Relaxed surfaces of La3AuNi2Mg3 (P-62m)

Miller indices refer to the conventional cell with roughly a = 7.7 Å, c = 4.1 Å. A slab's termination, or an adsorbate's site, needn't be the most stable one. Unless it was free, the lattice is the bulk crystal's, which may come from another functional.

A (10-10) slab (2 Au, 6 La, 6 Mg and 4 Ni atoms), relaxed in RPBE:
18
Lattice="4.1644 0 0 0 7.7799 0 0 0 28.076" pbc="T T F"
La 0 5.54 7.97
Mg 2.082 1.192 8.843
Ni 2.082 3.996 8.898
Au 0 0.03 10.473
Mg 2.082 6.003 10.652
La 0 3.347 10.836
Mg 2.082 0.96 12.242
Ni 2.082 3.85 13.017
La 0 6.201 13.517
La 0 2.311 14.559
Ni 2.082 7.74 15.059
Mg 2.082 4.85 15.834
La 0 7.237 17.24
Mg 2.082 2.113 17.424
Au 0 3.92 17.603
Ni 2.082 0.106 19.178
Mg 2.082 5.082 19.233
La 0 1.65 20.106

A (10-10) slab with H added as an adsorbate (4 Au, 1 H, 12 La, 12 Mg and 8 Ni atoms), relaxed in RPBE with the first 24 atoms held:
37
Lattice="-8.3288 0 0 -4.1644 -7.7799 0 0 0 28.076" pbc="T T F"
La -8.329 -2.24 6.72
La -4.164 -2.24 6.72
Mg -10.411 -6.588 7.593
Mg -6.247 -6.588 7.593
Ni -6.247 -3.784 7.648
Ni -2.082 -3.784 7.648
Au -8.329 -7.75 9.223
Au -4.164 -7.75 9.223
Mg -6.247 -1.777 9.402
Mg -2.082 -1.777 9.402
La -8.329 -4.433 9.586
La -4.164 -4.433 9.586
Mg -10.411 -6.82 10.992
Mg -6.247 -6.82 10.992
Ni -10.411 -3.93 11.767
Ni -6.247 -3.93 11.767
La -8.329 -1.579 12.267
La -4.164 -1.579 12.267
La -8.329 -5.469 13.309
La -4.164 -5.469 13.309
Ni -6.247 -0.04 13.809
Ni -2.082 -0.04 13.809
Mg -6.247 -2.93 14.584
Mg -2.082 -2.93 14.584
La -8.321 -0.533 15.994
La -4.172 -0.533 15.994
Mg -10.411 -5.702 16.188
Mg -6.247 -5.677 16.166
Au -8.331 -3.866 16.352
Au -4.162 -3.866 16.352
Ni -6.247 -7.667 17.946
Mg -6.247 -2.681 17.933
Mg -2.082 -2.714 17.979
Ni -10.411 -7.639 18.126
La -8.351 -6.041 18.887
La -4.142 -6.041 18.887
H -10.411 -7.206 19.737

A (10-10) slab with H added as an adsorbate (4 Au, 1 H, 12 La, 12 Mg and 8 Ni atoms), relaxed in RPBE with the first 24 atoms held:
37
Lattice="-8.3288 0 0 -4.1644 -7.7799 0 0 0 28.076" pbc="T T F"
La -8.329 -2.24 6.72
La -4.164 -2.24 6.72
Mg -10.411 -6.588 7.593
Mg -6.247 -6.588 7.593
Ni -6.247 -3.784 7.648
Ni -2.082 -3.784 7.648
Au -8.329 -7.75 9.223
Au -4.164 -7.75 9.223
Mg -6.247 -1.777 9.402
Mg -2.082 -1.777 9.402
La -8.329 -4.433 9.586
La -4.164 -4.433 9.586
Mg -10.411 -6.82 10.992
Mg -6.247 -6.82 10.992
Ni -10.411 -3.93 11.767
Ni -6.247 -3.93 11.767
La -8.329 -1.579 12.267
La -4.164 -1.579 12.267
La -8.329 -5.469 13.309
La -4.164 -5.469 13.309
Ni -6.247 -0.04 13.809
Ni -2.082 -0.04 13.809
Mg -6.247 -2.93 14.584
Mg -2.082 -2.93 14.584
Mg -10.411 -5.734 16.08
La -8.361 -0.581 16.052
La -4.132 -0.581 16.052
Mg -6.247 -5.679 16.212
Au -8.338 -3.873 16.304
Au -4.155 -3.873 16.304
Ni -6.247 -7.72 17.94
Ni -10.411 -7.646 17.958
Mg -6.247 -2.737 17.98
Mg -2.082 -2.845 18.069
La -8.448 -5.935 18.853
La -4.045 -5.935 18.853
H -10.411 -4.428 19.395

A (10-10) slab with H added as an adsorbate (4 Au, 1 H, 12 La, 12 Mg and 8 Ni atoms), relaxed in RPBE with the first 24 atoms held:
37
Lattice="-8.3288 0 0 -4.1644 -7.7799 0 0 0 28.076" pbc="T T F"
La -8.329 -2.24 6.72
La -4.164 -2.24 6.72
Mg -10.411 -6.588 7.593
Mg -6.247 -6.588 7.593
Ni -6.247 -3.784 7.648
Ni -2.082 -3.784 7.648
Au -8.329 -7.75 9.223
Au -4.164 -7.75 9.223
Mg -6.247 -1.777 9.402
Mg -2.082 -1.777 9.402
La -8.329 -4.433 9.586
La -4.164 -4.433 9.586
Mg -10.411 -6.82 10.992
Mg -6.247 -6.82 10.992
Ni -10.411 -3.93 11.767
Ni -6.247 -3.93 11.767
La -8.329 -1.579 12.267
La -4.164 -1.579 12.267
La -8.329 -5.469 13.309
La -4.164 -5.469 13.309
Ni -6.247 -0.04 13.809
Ni -2.082 -0.04 13.809
Mg -6.247 -2.93 14.584
Mg -2.082 -2.93 14.584
La -8.314 -0.512 15.928
La -4.178 -0.51 15.928
Mg -6.245 -5.67 16.199
Mg -10.413 -5.634 16.191
Au -8.326 -3.832 16.382
Au -4.167 -3.829 16.383
Ni -10.41 -7.671 17.907
Mg -6.246 -2.682 17.983
Mg -2.081 -2.686 17.994
Ni -6.246 -7.689 18.072
La -8.324 -6.162 18.876
La -4.17 -6.173 18.879
H -2.074 -0.785 19.365

A (10-10) slab with N added as an adsorbate (4 Au, 12 La, 12 Mg, 1 N and 8 Ni atoms), relaxed in RPBE with the first 24 atoms held:
37
Lattice="-8.3288 0 0 -4.1644 -7.7799 0 0 0 28.076" pbc="T T F"
La -8.329 -2.24 6.72
La -4.164 -2.24 6.72
Mg -10.411 -6.588 7.593
Mg -6.247 -6.588 7.593
Ni -6.247 -3.784 7.648
Ni -2.082 -3.784 7.648
Au -8.329 -7.75 9.223
Au -4.164 -7.75 9.223
Mg -6.247 -1.777 9.402
Mg -2.082 -1.777 9.402
La -8.329 -4.433 9.586
La -4.164 -4.433 9.586
Mg -10.411 -6.82 10.992
Mg -6.247 -6.82 10.992
Ni -10.411 -3.93 11.767
Ni -6.247 -3.93 11.767
La -8.329 -1.579 12.267
La -4.164 -1.579 12.267
La -8.329 -5.469 13.309
La -4.164 -5.469 13.309
Ni -6.247 -0.04 13.809
Ni -2.082 -0.04 13.809
Mg -6.247 -2.93 14.584
Mg -2.082 -2.93 14.584
Mg -10.409 -5.761 16.13
La -8.37 -0.609 16.086
La -4.121 -0.61 16.089
Au -8.327 -3.903 16.238
Au -4.164 -3.903 16.238
Mg -6.246 -5.71 16.292
Ni -6.246 -0.075 17.829
Mg -6.245 -2.821 17.933
Ni -2.08 -0.07 17.898
Mg -2.081 -2.969 18.151
La -8.57 -5.827 19.015
La -3.922 -5.827 19.013
N -10.41 -4.71 19.334

A (10-10) slab with N added as an adsorbate (4 Au, 12 La, 12 Mg, 1 N and 8 Ni atoms), relaxed in RPBE with the first 24 atoms held:
37
Lattice="-8.3288 0 0 -4.1644 -7.7799 0 0 0 28.076" pbc="T T F"
La -8.329 -2.24 6.72
La -4.164 -2.24 6.72
Mg -10.411 -6.588 7.593
Mg -6.247 -6.588 7.593
Ni -6.247 -3.784 7.648
Ni -2.082 -3.784 7.648
Au -8.329 -7.75 9.223
Au -4.164 -7.75 9.223
Mg -6.247 -1.777 9.402
Mg -2.082 -1.777 9.402
La -8.329 -4.433 9.586
La -4.164 -4.433 9.586
Mg -10.411 -6.82 10.992
Mg -6.247 -6.82 10.992
Ni -10.411 -3.93 11.767
Ni -6.247 -3.93 11.767
La -8.329 -1.579 12.267
La -4.164 -1.579 12.267
La -8.329 -5.469 13.309
La -4.164 -5.469 13.309
Ni -6.247 -0.04 13.809
Ni -2.082 -0.04 13.809
Mg -6.247 -2.93 14.584
Mg -2.082 -2.93 14.584
La -8.305 -0.556 16.007
La -4.189 -0.556 16.007
Mg -6.247 -5.694 16.17
Au -8.325 -3.871 16.271
Au -4.169 -3.871 16.272
Mg -10.411 -5.643 16.364
Ni -6.246 -7.677 17.945
Mg -6.247 -2.737 17.873
Mg -2.082 -2.676 17.896
Ni -6.246 -0.109 17.884
N -10.411 -6.143 18.606
La -8.262 -5.819 18.968
La -4.232 -5.82 18.967

A (10-10) slab (4 Au, 12 La, 12 Mg and 8 Ni atoms), relaxed in RPBE with the first 24 atoms held:
36
Lattice="-8.3288 0 0 -4.1644 -7.7799 0 0 0 28.076" pbc="T T F"
La -8.329 -2.24 6.72
La -4.164 -2.24 6.72
Mg -10.411 -6.588 7.593
Mg -6.247 -6.588 7.593
Ni -6.247 -3.784 7.648
Ni -2.082 -3.784 7.648
Au -8.329 -7.75 9.223
Au -4.164 -7.75 9.223
Mg -6.247 -1.777 9.402
Mg -2.082 -1.777 9.402
La -8.329 -4.433 9.586
La -4.164 -4.433 9.586
Mg -10.411 -6.82 10.992
Mg -6.247 -6.82 10.992
Ni -10.411 -3.93 11.767
Ni -6.247 -3.93 11.767
La -8.329 -1.579 12.267
La -4.164 -1.579 12.267
La -8.329 -5.469 13.309
La -4.164 -5.469 13.309
Ni -6.247 -0.04 13.809
Ni -2.082 -0.04 13.809
Mg -6.247 -2.93 14.584
Mg -2.082 -2.93 14.584
La -8.329 -0.537 15.979
La -4.164 -0.537 15.979
Mg -10.411 -5.658 16.19
Mg -6.247 -5.656 16.19
Au -8.329 -3.854 16.353
Au -4.164 -3.854 16.353
Ni -10.411 -7.681 17.924
Ni -6.247 -7.677 17.926
Mg -6.247 -2.7 17.982
Mg -2.082 -2.697 17.982
La -8.331 -6.157 18.867
La -4.162 -6.156 18.867
